Relaxed point defects in Bi10Se3 (R-3m)

Each is one defect in a periodic cell, named by the atoms that it adds and removes. Nearby atoms may have rearranged, and its site needn't be the most stable one. Unless it was free, the lattice is the bulk crystal's, which may come from another functional.

One Bi vacancy (Bi69Se21), relaxed in r2SCAN+D4:
90
Lattice="-8.7781 -7.6021 0 -2.1945 11.4031 0 -26.3343 -5.068 -25.8863" pbc="T T T"
Se -32.949 -8.997 -25.874
Se -35.207 -4.978 -25.874
Se -30.597 -5.031 -25.874
Se -32.902 -1.283 -25.867
Se -28.523 -1.246 -25.867
Se -30.745 2.528 -25.867
Se -26.334 -5.068 -25.786
Bi -32.972 -11.27 -24.148
Bi -30.703 -7.583 -24.122
Bi -28.617 -3.914 -24.148
Bi -32.944 -3.793 -24.122
Bi -30.723 0 -24.106
Bi -26.328 -0.027 -24.122
Bi -28.387 3.781 -24.148
Se -32.918 -6.335 -22.665
Se -30.698 -10.086 -22.645
Se -28.632 -6.334 -22.62
Se -30.779 -2.538 -22.645
Se -26.282 -2.445 -22.62
Se -28.498 1.22 -22.645
Se -26.283 4.978 -22.62
Bi -28.527 -8.864 -20.217
Bi -26.334 -5.068 -20.234
Bi -21.95 -5.069 -20.217
Bi -28.525 -1.271 -20.217
Bi -24.13 -1.254 -20.215
Bi -26.328 2.519 -20.215
Bi -21.962 2.536 -20.215
Bi -26.325 -7.6 -18.555
Bi -28.532 -3.81 -18.555
Bi -24.146 -3.794 -18.555
Bi -19.751 -3.801 -18.548
Bi -26.334 -0.011 -18.53
Bi -21.936 0.006 -18.53
Bi -24.15 3.806 -18.53
Bi -24.14 -6.333 -15.917
Bi -26.336 -2.535 -15.917
Bi -21.948 -2.533 -15.913
Bi -17.554 -2.532 -15.913
Bi -24.14 1.267 -15.905
Bi -19.748 1.266 -15.917
Bi -21.945 5.065 -15.913
Bi -21.944 -5.069 -14.246
Bi -17.556 -5.066 -14.246
Bi -24.144 -1.271 -14.24
Bi -19.752 -1.268 -14.246
Bi -15.363 -1.261 -14.24
Bi -21.94 2.532 -14.24
Bi -17.556 2.534 -14.244
Bi -19.751 -3.801 -11.613
Bi -15.365 -3.802 -11.619
Bi -21.943 -0.003 -11.619
Bi -17.561 0.005 -11.619
Bi -13.166 0.004 -11.619
Bi -19.745 3.803 -11.619
Bi -15.363 3.795 -11.619
Bi -13.167 -2.534 -9.956
Bi -15.352 -6.333 -9.941
Bi -17.557 -2.526 -9.947
Bi -19.757 1.275 -9.941
Bi -15.365 1.257 -9.941
Bi -10.965 1.264 -9.947
Bi -13.174 5.063 -9.947
Bi -13.176 -5.068 -7.335
Bi -15.357 -1.259 -7.335
Bi -10.968 -1.275 -7.335
Bi -17.556 2.534 -7.342
Bi -13.169 2.542 -7.314
Bi -8.784 2.529 -7.314
Bi -10.965 6.333 -7.314
Bi -8.772 -0.016 -5.661
Bi -15.379 3.804 -5.661
Bi -8.767 7.616 -5.661
Bi -15.363 -3.803 -5.649
Bi -10.971 -3.801 -5.649
Bi -13.168 0.002 -5.649
Bi -10.973 3.801 -5.644
Se -11.028 -6.372 -3.266
Se -8.884 -2.63 -3.265
Se -13.167 -2.534 -3.253
Se -10.913 1.238 -3.266
Se -6.614 1.407 -3.265
Se -8.783 5.134 -3.266
Se -6.447 8.825 -3.265
Bi -8.8 -5.017 -1.839
Bi -10.895 -1.357 -1.833
Bi -8.723 2.528 -1.839
Bi -4.506 2.512 -1.833
Bi -6.544 6.447 -1.833
Bi -4.422 10.092 -1.839

One Bi vacancy (Bi69Se21), relaxed in r2SCAN+rVV10:
90
Lattice="8.7846 7.6077 0 -10.9807 3.8038 0 0 5.0718 25.5498" pbc="T T T"
Se -2.223 3.68 0.009
Se -6.582 3.816 0.019
Se 2.184 3.806 0.019
Se 0.121 7.642 0.01
Se -4.485 7.702 0.011
Se -2.191 11.396 0.02
Se 4.39 7.605 0.09
Bi -2.243 1.394 1.73
Bi -4.384 5.045 1.748
Bi 0.015 5.093 1.746
Bi 4.524 5.056 1.731
Bi 2.113 8.769 1.729
Bi -2.224 8.881 1.748
Bi -8.782 5.071 1.77
Se -4.349 2.626 3.248
Se 0.02 2.579 3.222
Se -6.561 6.295 3.223
Se -2.197 6.338 3.206
Se 2.094 6.337 3.248
Se -0.052 10.141 3.222
Se -4.34 10.061 3.25
Bi -6.587 3.796 5.6
Bi -2.189 3.814 5.601
Bi 2.197 3.806 5.597
Bi -4.391 7.594 5.602
Bi -0.018 7.607 5.601
Bi 4.389 7.605 5.577
Bi -2.202 11.411 5.6
Bi -8.786 5.071 7.267
Bi -4.394 5.059 7.282
Bi 0.008 5.075 7.282
Bi -6.586 8.879 7.26
Bi -2.208 8.878 7.282
Bi 2.193 8.862 7.258
Bi 6.576 8.877 7.256
Bi -0.001 2.536 9.834
Bi -6.589 6.338 9.837
Bi -2.197 6.34 9.839
Bi 2.198 6.338 9.845
Bi -4.392 10.145 9.835
Bi 0.001 10.142 9.835
Bi 4.392 10.14 9.834
Bi -2.198 3.803 11.503
Bi -8.789 7.601 11.507
Bi -4.395 7.609 11.503
Bi -0.002 7.61 11.508
Bi 4.396 7.607 11.511
Bi -2.194 11.41 11.5
Bi 2.197 11.41 11.501
Bi -4.392 5.073 14.069
Bi -0.003 5.074 14.069
Bi -6.588 8.872 14.07
Bi -2.2 8.881 14.065
Bi 2.204 8.879 14.069
Bi 6.594 8.878 14.066
Bi 0 12.674 14.067
Bi -6.594 6.334 15.737
Bi -2.199 6.349 15.735
Bi 2.195 6.341 15.731
Bi -0.002 10.131 15.74
Bi 4.403 10.144 15.737
Bi -4.401 10.152 15.741
Bi -2.185 13.95 15.74
Bi -8.788 7.609 18.288
Bi -4.381 7.609 18.306
Bi 0.005 7.614 18.289
Bi 4.399 7.604 18.288
Bi -2.192 11.415 18.277
Bi 2.196 11.424 18.305
Bi 6.585 11.408 18.305
Bi 0.001 5.065 19.973
Bi -6.579 8.881 19.972
Bi -2.183 8.893 19.958
Bi 2.193 8.882 19.968
Bi -4.381 12.665 19.957
Bi -0.015 12.684 19.96
Bi 4.394 12.682 19.974
Se 2.202 6.338 22.314
Se -2.195 6.403 22.302
Se -4.487 10.057 22.307
Se 0.126 10.098 22.306
Se 4.445 10.114 22.302
Se 2.147 13.917 22.303
Se -2.223 14.08 22.303
Bi -4.414 7.661 23.725
Bi 0.033 7.714 23.729
Bi -6.513 11.328 23.73
Bi 2.164 11.364 23.728
Bi 6.644 11.405 23.728
Bi -0.107 15.192 23.729
